Relaxed point defects in Dy5Lu3Ir2In2 (F-43m)

Each is one defect in a periodic cell, named by the atoms that it adds and removes. Nearby atoms may have rearranged, and its site needn't be the most stable one. Unless it was free, the lattice is the bulk crystal's, which may come from another functional.

One Dy vacancy (Dy19In8Ir8Lu12, net moment 0.2 μB), relaxed in r2SCAN:
47
Lattice="6.7468 0 6.7468 0 -6.7468 -6.7468 26.9872 0 0" pbc="T T T"
Lu 3.846 -6.616 -6.611
Dy 14.812 -5.429 -5.379
Ir 25.658 -5.264 -5.261
In 4.57 -4.441 -4.397
Lu 20.272 -6.715 -4.221
Dy 23.644 -5.963 -3.425
Dy 12.737 -3.358 -3.352
Dy 26.251 -3.384 -3.363
Dy 10.102 -5.917 -3.29
Dy 7.576 -3.391 -3.29
Lu 27.087 -6.647 -2.898
In 15.724 -4.516 -2.215
In 2.325 -4.422 -2.191
In 4.554 -2.193 -2.08
Ir 21.722 -5.266 -1.493
Ir 12.027 -1.467 -1.418
Dy 5.431 -5.461 -1.336
Dy 18.92 -5.398 -1.343
Ir 8.271 -5.222 -1.246
Dy 23.601 -3.386 -0.788
Dy 10.162 -3.331 -0.68
Lu 29.459 -6.73 -0.069
Lu 27.004 -4.275 -0.069
Lu 24.481 -6.74 -0.037
Lu 20.247 -2.506 -0.037
Lu 13.49 -4.149 0.084
Lu 6.878 -2.9 0.136
Lu 9.344 -0.003 0.084
Dy 30.366 -3.368 0.84
Dy 16.895 -3.346 0.762
Dy 25.639 -1.348 1.251
Dy 12.197 -1.296 1.446
Ir 18.744 -5.247 1.48
Ir 14.993 -1.496 1.48
Ir 28.47 -1.329 1.486
In 24.758 -4.496 2.223
In 22.491 -2.23 2.223
In 9.052 -2.177 2.35
Lu 6.681 -0.066 2.409
Dy 27.771 -3.343 3.322
Dy 16.882 -0.757 3.395
Dy 30.35 -0.736 3.384
Lu 13.479 -0.014 4.438
In 24.782 -2.205 4.461
Ir 32.253 -1.481 5.231
Dy 8.033 -1.316 5.411
Dy 21.589 -1.32 5.404

One Lu vacancy (Dy20In8Ir8Lu11), relaxed in r2SCAN:
47
Lattice="6.7468 0 6.7468 0 -6.7468 -6.7468 26.9872 0 0" pbc="T T T"
Dy 14.822 -5.399 -5.39
Ir 11.998 -5.279 -5.261
In 4.526 -4.527 -4.513
Lu 6.778 -6.746 -4.182
Lu 20.221 -6.745 -4.219
Dy 23.605 -5.962 -3.398
Dy 26.272 -3.382 -3.364
Dy 10.151 -5.999 -3.318
Dy 20.993 -3.4 -3.346
Lu 27 -6.742 -2.599
In 2.258 -4.493 -2.254
In 15.729 -4.513 -2.233
In 4.526 -2.234 -2.22
Ir 21.734 -5.294 -1.453
Ir 8.11 -5.204 -1.543
Ir 11.998 -1.485 -1.467
Dy 5.359 -5.418 -1.329
Dy 18.902 -5.419 -1.328
Dy 14.822 -1.357 -1.348
Dy 23.605 -3.348 -0.785
Dy 10.151 -3.429 -0.748
Lu 24.423 -6.729 -0.017
Lu 29.436 -6.721 -0.026
Lu 13.481 -4.269 0.014
Lu 27 -4.148 -0.005
Lu 6.778 -2.565 -0.001
Lu 20.221 -2.528 -0.002
Lu 9.297 -0.027 0.027
Dy 16.863 -3.378 0.767
Dy 30.385 -3.336 0.76
Dy 8.155 -5.463 1.278
Dy 25.589 -1.311 1.311
Dy 12.168 -1.351 1.351
Ir 14.996 -1.449 1.449
Ir 32.305 -5.245 1.484
Ir 28.339 -1.545 1.545
In 24.743 -4.501 2.239
In 22.476 -2.229 2.229
In 9.008 -2.264 2.264
Dy 14.268 -3.345 3.345
Dy 30.385 -0.76 3.336
Dy 19.479 -3.372 3.372
Dy 16.863 -0.767 3.378
Lu 13.481 -0.014 4.269
In 24.743 -2.239 4.501
Ir 32.305 -1.484 5.245
Dy 8.155 -1.278 5.463

One Ir vacancy (Dy20In8Ir7Lu12), relaxed in r2SCAN:
47
Lattice="6.7468 0 6.7468 0 -6.7468 -6.7468 26.9872 0 0" pbc="T T T"
Lu 9.195 -6.701 -6.669
Dy 1.356 -5.391 -5.383
Ir 12.047 -5.299 -5.296
In 17.996 -4.516 -4.502
Lu 20.316 -6.671 -4.309
Dy 23.628 -5.969 -3.364
Dy 10.122 -5.927 -3.367
Dy 7.567 -3.372 -3.367
Dy 26.204 -3.375 -3.373
Lu 13.5 -6.741 -2.556
Lu 26.992 -6.742 -2.528
In 2.254 -4.492 -2.243
In 15.729 -4.512 -2.232
In 17.987 -2.254 -2.229
Ir 21.657 -5.331 -1.502
Ir 8.241 -5.252 -1.412
Dy 5.412 -5.389 -1.336
Dy 18.883 -5.41 -1.349
Dy 14.83 -1.357 -1.349
Dy 10.114 -3.38 -0.813
Dy 23.611 -3.377 -0.793
Lu 10.949 -6.732 -0.001
Lu 26.987 -4.177 -0.024
Lu 6.762 -2.545 -0.001
Lu 20.234 -2.541 0.009
Lu 17.699 -0.007 0.009
Lu 13.54 -4.299 0.078
Dy 16.878 -3.362 0.809
Dy 30.358 -3.376 0.787
Dy 21.583 -5.405 1.328
Dy 25.653 -1.334 1.344
Dy 12.144 -1.35 1.351
Ir 32.275 -5.274 1.465
Ir 28.46 -1.459 1.465
Ir 14.941 -1.446 1.451
In 11.266 -4.487 2.243
In 9.007 -2.228 2.243
In 22.471 -2.245 2.245
Lu 6.728 -0.019 2.584
Dy 19.428 -3.39 3.352
Dy 27.765 -3.359 3.382
Dy 16.85 -0.813 3.352
Dy 30.359 -0.783 3.374
In 11.272 -2.222 4.499
Ir 32.271 -1.463 5.281
Dy 8.104 -1.335 5.411
Lu 29.557 0 6.722

One In vacancy (Dy20In7Ir8Lu12), relaxed in r2SCAN:
47
Lattice="6.7468 0 6.7468 0 -6.7468 -6.7468 26.9872 0 0" pbc="T T T"
Lu 17.713 -6.743 -6.737
Dy 1.331 -5.415 -5.404
Ir 12.044 -5.301 -5.232
In 4.49 -4.506 -4.499
In 18.007 -4.5 -4.5
Lu 20.253 -6.734 -4.187
Dy 23.618 -5.961 -3.378
Dy 10.102 -5.927 -3.381
Dy 7.567 -3.392 -3.381
Dy 12.719 -3.372 -3.36
Lu 13.501 -6.74 -2.558
In 2.252 -4.494 -2.274
In 15.736 -4.504 -2.215
In 18.001 -2.24 -2.232
Ir 8.22 -5.273 -1.454
Ir 21.702 -5.285 -1.474
Ir 12.028 -1.465 -1.457
Ir 25.51 -1.477 -1.476
Dy 5.41 -5.446 -1.371
Dy 18.896 -5.406 -1.308
Dy 14.834 -1.344 -1.308
Dy 10.122 -3.371 -0.767
Dy 23.606 -3.381 -0.784
Lu 29.522 -6.73 -0.021
Lu 13.47 -4.235 0.019
Lu 27.004 -4.212 -0.021
Lu 6.743 -2.554 -0.009
Lu 20.244 -2.528 0.01
Lu 9.259 -0.024 0.019
Dy 16.861 -3.379 0.804
Dy 30.354 -3.38 0.798
Dy 21.596 -5.392 1.343
Dy 12.141 -1.353 1.321
Dy 25.655 -1.332 1.333
Ir 32.261 -5.257 1.426
Ir 28.477 -1.473 1.426
Ir 14.94 -1.45 1.515
In 8.988 -2.257 2.248
In 22.487 -2.234 2.246
Lu 6.729 -0.018 2.491
Dy 27.773 -3.369 3.368
Dy 32.953 -3.379 3.357
Dy 16.869 -0.774 3.387
Dy 30.355 -0.781 3.357
Lu 26.985 -0.002 4.224
Dy 8.047 -1.336 5.376
Lu 10.94 -0.004 6.738
